Relaxed crystal structures

Bi2OS2 (P4/nmm), relaxed in vdW-DF-cx:
{"group": "P4/nmm", "origin": 2, "cell": {"a": 3.949, "c": 13.826}, "sites": [["Bi", "2c", 0.25, 0.25, 0.0914], ["Bi", "2c", 0.25, 0.25, 0.6313], ["O", "2a", 0.75, 0.25, 0], ["S", "2c", 0.25, 0.25, 0.3946], ["S", "2c", 0.25, 0.25, 0.8134]]}

Sb2OS2 (P4/nmm), relaxed in vdW-DF-cx:
{"group": "P4/nmm", "origin": 2, "cell": {"a": 3.843, "c": 13.403}, "sites": [["Sb", "2c", 0.25, 0.25, 0.0919], ["Sb", "2c", 0.25, 0.25, 0.6322], ["O", "2a", 0.75, 0.25, 0], ["S", "2c", 0.25, 0.25, 0.3862], ["S", "2c", 0.25, 0.25, 0.8131]]}

As2OS2 (P4/nmm), relaxed in vdW-DF-cx:
{"group": "P4/nmm", "origin": 2, "cell": {"a": 3.584, "c": 12.865}, "sites": [["As", "2c", 0.25, 0.25, 0.0892], ["As", "2c", 0.25, 0.25, 0.6364], ["O", "2a", 0.75, 0.25, 0], ["S", "2c", 0.25, 0.25, 0.3893], ["S", "2c", 0.25, 0.25, 0.8107]]}

Sb2OSe2 (P4/nmm), relaxed in vdW-DF-cx:
{"group": "P4/nmm", "origin": 2, "cell": {"a": 3.95, "c": 14.062}, "sites": [["Sb", "2c", 0.25, 0.25, 0.0854], ["Sb", "2c", 0.25, 0.25, 0.6334], ["O", "2a", 0.75, 0.25, 0], ["Se", "2c", 0.25, 0.25, 0.3932], ["Se", "2c", 0.25, 0.25, 0.8161]]}

Bi2OTe2 (P4/nmm), relaxed in vdW-DF-cx:
{"group": "P4/nmm", "origin": 2, "cell": {"a": 4.191, "c": 15.846}, "sites": [["Bi", "2c", 0.25, 0.25, 0.0743], ["Bi", "2c", 0.25, 0.25, 0.6421], ["O", "2a", 0.75, 0.25, 0], ["Te", "2c", 0.25, 0.25, 0.4113], ["Te", "2c", 0.25, 0.25, 0.8233]]}
